Relaxed surfaces of BiBe8Ge8P15 (P1)

Miller indices refer to the conventional cell with roughly a = 6.4 Å, b = 6.4 Å, c = 14.8 Å, alpha = 90.0°, beta = 90.0°, gamma = 109.6°. A slab's termination, or an adsorbate's site, needn't be the most stable one. Unless it was free, the lattice is the bulk crystal's, which may come from another functional.

A (100) slab (16 Be, 2 Bi, 16 Ge and 30 P atoms), relaxed in r2SCAN with the first 32 atoms held:
64
Lattice="6.4249 0 0 -0.0034 14.8251 0 0 0 24.398" pbc="T T F"
Be 0.777 1.865 10.207
Be 4.366 14.518 10.21
Ge 4.311 3.911 10.25
Ge 1.09 5.593 10.277
Be 4.286 7.454 10.266
Be 1.071 9.256 10.272
Ge 4.289 11.052 10.266
Ge 1.083 12.926 10.283
Bi 3.09 1.665 10.864
P 6.336 0.01 10.964
P 6.367 7.513 10.957
P 3.152 9.156 10.952
P 0.024 3.681 11.102
P 3.259 5.767 11.114
P 0.049 11 11.108
P 3.265 12.943 11.114
Be 6.407 3.729 13.314
Be 3.213 5.592 13.284
Ge 6.421 7.418 13.297
Ge 3.208 9.254 13.29
Be 6.415 11.1 13.301
Be 3.206 12.925 13.292
Ge 6.38 14.806 13.324
Ge 3.161 1.86 13.455
P 2.081 3.86 13.985
P 5.293 5.488 13.989
P 2.077 11.18 13.984
P 5.283 12.855 13.995
P 5.366 1.95 14.145
P 2.183 7.332 14.133
P 5.392 9.348 14.13
P 2.168 14.663 14.123
Ge 2.152 14.741 6.814
Ge 2.253 7.45 6.912
Ge 5.466 9.206 6.951
Ge 5.398 1.821 7.578
Be 2.123 3.714 7.747
Be 5.431 5.643 7.72
Be 5.416 12.903 7.72
P 4.274 3.836 7.846
Be 2.178 11.033 7.766
P 1.113 5.546 7.941
P 4.306 11.108 7.931
P 1.098 12.881 7.939
P 1.186 1.828 8.012
P 4.296 14.675 7.98
P 4.352 7.398 8.089
P 1.15 9.239 8.09
Be 4.843 1.821 16.112
Be 2.222 14.327 16.186
Ge 2.1 3.863 16.323
Ge 5.437 5.759 16.368
Be 2.144 7.384 16.375
Be 5.29 9.295 16.388
Ge 2.135 11.094 16.351
Ge 5.358 12.828 16.387
P 0.965 9.137 16.696
P 4.092 0.098 16.978
P 4.302 3.666 16.999
P 4.193 7.543 16.981
P 1.112 5.685 17.337
P 4.266 11.021 17.285
P 1.059 12.975 17.309
Bi 2.768 1.933 18.431

A (010) slab (16 Be, 2 Bi, 16 Ge and 30 P atoms), relaxed in r2SCAN with the first 32 atoms held:
64
Lattice="6.4249 0 0 0.0068 14.8251 0 0 0 24.4879" pbc="T T F"
P 1.014 1.968 10.348
P 4.216 7.312 10.35
P 4.237 14.815 10.322
P 1.009 9.335 10.353
P 4.321 3.825 10.502
P 1.107 5.475 10.495
P 4.327 11.143 10.475
P 1.133 12.873 10.474
Be 3.233 12.961 10.885
Ge 0.013 0.018 11.157
Ge 3.196 1.899 11.2
Be 6.407 3.724 11.181
Be 3.192 5.569 11.185
Ge 6.402 7.405 11.185
Ge 3.192 9.232 11.204
Be 6.425 11.095 11.177
Bi 3.078 13.16 13.284
P 6.351 3.644 13.377
P 3.136 5.67 13.373
P 6.355 10.964 13.379
P 0.025 0.162 13.509
P 3.248 1.883 13.535
P 0.033 7.492 13.525
P 3.254 9.059 13.527
Be 5.32 1.9 14.208
Ge 2.107 3.774 14.215
Ge 5.319 5.571 14.209
Be 2.11 7.373 14.212
Be 5.314 9.233 14.211
Ge 2.089 10.916 14.229
Ge 5.495 12.965 14.219
Be 2.027 0.308 14.269
Bi 5.103 12.935 6.594
P 2.76 14.324 7.039
P 2.14 3.621 7.201
P 5.303 5.546 7.203
P 1.94 10.828 7.324
P 5.46 1.822 7.554
P 2.152 7.4 7.817
P 5.324 8.953 7.862
Ge 4.268 3.72 8.134
Ge 1.005 5.445 8.107
Be 4.228 7.181 8.064
Ge 4.113 10.875 8.109
Ge 1.208 12.897 8.083
Be 4.143 0.405 8.246
Be 0.962 2.237 8.233
Be 0.98 9.13 8.185
P 5.283 1.789 16.411
P 2.127 7.321 16.407
P 5.286 9.195 16.411
P 2.202 14.692 16.394
P 5.345 5.488 16.544
P 2.178 3.731 16.576
P 2.17 11.071 16.559
P 5.409 12.871 16.565
Be 4.324 3.642 16.72
Be 1.039 5.553 16.735
Be 4.317 11.025 16.704
Be 1.087 12.901 16.714
Ge 1.048 1.75 17.12
Ge 1.002 9.156 17.383
Ge 4.22 7.376 17.614
Ge 4.298 14.752 17.618

A (1-14) slab (32 Be, 4 Bi, 32 Ge and 60 P atoms), relaxed in r2SCAN with the first 64 atoms held:
128
Lattice="7.4099 0 0 -0.009 25.7045 0 0 0 24.596" pbc="T T F"
P 1.942 9.599 10.347
P 7.312 12.795 10.32
P 1.943 16.002 10.313
P 7.32 19.207 10.323
P 1.922 22.399 10.282
Bi 7.199 25.601 10.257
P 1.928 3.19 10.4
P 7.324 6.39 10.355
P 3.803 19.268 10.387
P 5.448 22.478 10.436
P 3.791 0.035 10.51
P 5.47 3.308 10.537
P 5.465 9.702 10.492
P 3.79 12.905 10.48
P 5.463 16.107 10.462
P 3.802 6.546 10.583
Be 3.698 21.336 10.853
Ge -0.004 14.971 11.105
Ge 1.865 18.193 11.124
Be 5.548 18.192 11.125
Be 3.711 2.148 11.195
Ge 1.868 5.393 11.184
Be 5.548 5.393 11.184
Ge -0.002 8.583 11.169
Be 3.701 8.605 11.195
Ge 1.844 11.788 11.153
Be 5.556 11.784 11.156
Be 3.701 14.989 11.153
Ge -0.007 21.382 11.176
Ge 1.946 24.541 11.246
Ge -0.001 2.296 11.311
Be 5.328 24.481 11.291
P 3.607 8.507 13.348
P 5.648 11.714 13.34
P 5.627 18.111 13.31
Bi 3.494 21.313 13.285
P 3.62 2.101 13.382
P 5.647 5.311 13.374
P 3.616 14.919 13.35
P 0.098 14.979 13.414
P 5.624 24.606 13.428
P 1.76 5.414 13.52
P 0.085 8.617 13.508
P 1.758 11.819 13.49
P 1.743 18.189 13.464
P 0.077 21.452 13.538
P 0.097 2.258 13.611
P 1.756 24.725 13.565
Be 7.403 17.048 13.881
Ge 3.701 10.683 14.132
Be 1.843 1.105 14.212
Ge 5.573 1.105 14.212
Ge 3.703 4.294 14.196
Be 7.406 4.317 14.222
Be 1.851 7.495 14.184
Ge 5.549 7.5 14.18
Be -0.003 10.701 14.18
Be 1.843 13.904 14.152
Ge 5.57 13.905 14.152
Ge 3.698 17.093 14.203
Be -0.003 23.564 14.222
Be 1.623 20.193 14.319
Ge 5.651 20.253 14.273
Ge 3.695 23.712 14.339
Bi 3.325 4.223 6.868
P 5.284 1.06 7.158
P 5.519 13.931 7.206
P 3.536 17.091 7.189
P 5.479 20.306 7.182
P 5.509 7.506 7.275
P 3.551 10.722 7.279
P 3.481 23.512 7.251
Be 7.034 25.605 7.41
P 7.387 4.372 7.496
P 7.327 23.569 7.586
P 7.404 10.856 7.819
P 1.666 14.012 7.82
P -0.005 17.218 7.815
P 1.609 20.413 7.791
P 1.586 7.671 7.909
P 1.369 0.957 8.004
Be 7.245 12.939 8.028
Ge 3.607 19.243 8.044
Be 7.209 19.311 8.029
Ge 5.388 22.448 8.045
Be 7.245 6.454 8.107
Ge 5.445 9.669 8.119
Be 1.794 9.76 8.109
Ge 3.666 12.876 8.124
Be 1.813 16.112 8.082
Ge 5.421 16.065 8.084
Be 1.733 22.523 8.059
Ge 5.519 3.149 8.173
Ge 3.606 6.577 8.231
Ge 3.513 25.622 8.192
Be 1.372 3.043 8.376
P 1.888 13.811 16.343
P 1.839 7.486 16.369
P 7.403 10.666 16.373
P 0.019 23.579 16.403
P 1.829 0.955 16.461
P 7.316 4.363 16.48
P 5.518 7.497 16.522
P 3.738 10.64 16.473
P 5.488 13.803 16.479
P 3.766 17.148 16.536
P 2.005 20.473 16.457
P 5.538 1.099 16.555
P 3.773 4.352 16.581
Be 3.656 12.725 16.618
Bi 0.126 16.85 16.575
P 5.543 20.45 16.614
Be 5.575 3.186 16.744
Be 3.641 6.516 16.72
Be 5.597 9.634 16.673
Be 5.617 22.606 16.745
P 3.763 23.665 16.671
Be 3.724 0.066 16.778
Ge 1.794 3.173 16.799
Be 5.367 15.853 16.768
Be 3.744 19.271 16.763
Ge 0.129 19.38 17.171
Ge 1.829 9.593 17.488
Ge 0.029 12.767 17.5
Ge 0.044 6.513 17.616
Ge 1.829 22.578 17.651
Ge 7.352 25.631 17.655
Ge 2.258 15.705 17.788

A (1-14) slab (32 Be, 4 Bi, 32 Ge and 60 P atoms), relaxed in r2SCAN with the first 64 atoms held:
128
Lattice="7.4099 0 0 -0.009 25.7045 0 0 0 24.596" pbc="T T F"
P 1.942 9.599 10.347
P 7.312 12.795 10.32
P 1.943 16.002 10.313
P 7.32 19.207 10.323
P 1.922 22.399 10.282
Bi 7.199 25.601 10.257
P 1.928 3.19 10.4
P 7.324 6.39 10.355
P 3.803 19.268 10.387
P 5.448 22.478 10.436
P 3.791 0.035 10.51
P 5.47 3.308 10.537
P 5.465 9.702 10.492
P 3.79 12.905 10.48
P 5.463 16.107 10.462
P 3.802 6.546 10.583
Be 3.698 21.336 10.853
Ge -0.004 14.971 11.105
Ge 1.865 18.193 11.124
Be 5.548 18.192 11.125
Be 3.711 2.148 11.195
Ge 1.868 5.393 11.184
Be 5.548 5.393 11.184
Ge -0.002 8.583 11.169
Be 3.701 8.605 11.195
Ge 1.844 11.788 11.153
Be 5.556 11.784 11.156
Be 3.701 14.989 11.153
Ge -0.007 21.382 11.176
Ge 1.946 24.541 11.246
Ge -0.001 2.296 11.311
Be 5.328 24.481 11.291
P 3.607 8.507 13.348
P 5.648 11.714 13.34
P 5.627 18.111 13.31
Bi 3.494 21.313 13.285
P 3.62 2.101 13.382
P 5.647 5.311 13.374
P 3.616 14.919 13.35
P 0.098 14.979 13.414
P 5.624 24.606 13.428
P 1.76 5.414 13.52
P 0.085 8.617 13.508
P 1.758 11.819 13.49
P 1.743 18.189 13.464
P 0.077 21.452 13.538
P 0.097 2.258 13.611
P 1.756 24.725 13.565
Be 7.403 17.048 13.881
Ge 3.701 10.683 14.132
Be 1.843 1.105 14.212
Ge 5.573 1.105 14.212
Ge 3.703 4.294 14.196
Be 7.406 4.317 14.222
Be 1.851 7.495 14.184
Ge 5.549 7.5 14.18
Be -0.003 10.701 14.18
Be 1.843 13.904 14.152
Ge 5.57 13.905 14.152
Ge 3.698 17.093 14.203
Be -0.003 23.564 14.222
Be 1.623 20.193 14.319
Ge 5.651 20.253 14.273
Ge 3.695 23.712 14.339
Bi 3.313 4.209 6.881
P 5.29 1.069 7.175
P 5.522 13.92 7.209
P 3.539 17.085 7.189
P 5.485 20.301 7.185
P 7.405 4.372 7.324
P 5.54 7.495 7.282
P 3.564 10.706 7.276
P 3.48 23.516 7.255
Be 7.031 25.585 7.39
P 7.325 23.548 7.538
P 0.009 10.842 7.815
P 1.67 14.001 7.81
P 0.002 17.211 7.811
P 1.615 20.411 7.784
P 1.603 7.648 7.904
P 1.346 0.948 8.018
Be 7.252 12.926 8.028
Ge 3.612 19.238 8.041
Be 7.217 19.306 8.037
Ge 5.391 22.446 8.042
Be 7.274 6.409 8.112
Be 1.807 9.743 8.111
Ge 5.461 9.657 8.125
Ge 3.669 12.861 8.127
Be 1.819 16.1 8.084
Ge 5.426 16.057 8.083
Be 1.73 22.523 8.053
Ge 5.594 3.158 8.181
Ge 3.63 6.571 8.223
Ge 3.512 25.627 8.195
Be 1.325 3.045 8.386
P 1.888 13.813 16.34
P 1.834 7.468 16.37
P 7.39 10.679 16.378
P 0.02 23.578 16.403
P 1.832 0.955 16.457
P 7.319 4.358 16.476
P 5.517 7.494 16.525
P 3.742 10.642 16.477
P 5.487 13.803 16.48
P 3.763 17.147 16.536
P 2.007 20.473 16.457
P 5.54 1.097 16.556
P 3.777 4.348 16.581
Be 3.655 12.729 16.622
Bi 0.12 16.849 16.574
P 5.543 20.452 16.616
Be 5.579 3.184 16.746
Be 3.645 6.506 16.721
Be 5.595 9.625 16.681
Be 5.617 22.606 16.747
P 3.765 23.666 16.671
Be 3.725 0.066 16.78
Ge 1.8 3.171 16.828
Be 5.364 15.854 16.774
Be 3.746 19.269 16.762
Ge 0.13 19.381 17.169
Ge 1.821 9.588 17.424
Ge 0.032 12.784 17.517
Ge 0.035 6.5 17.625
Ge 1.83 22.577 17.652
Ge 7.356 25.63 17.651
Ge 2.253 15.707 17.784
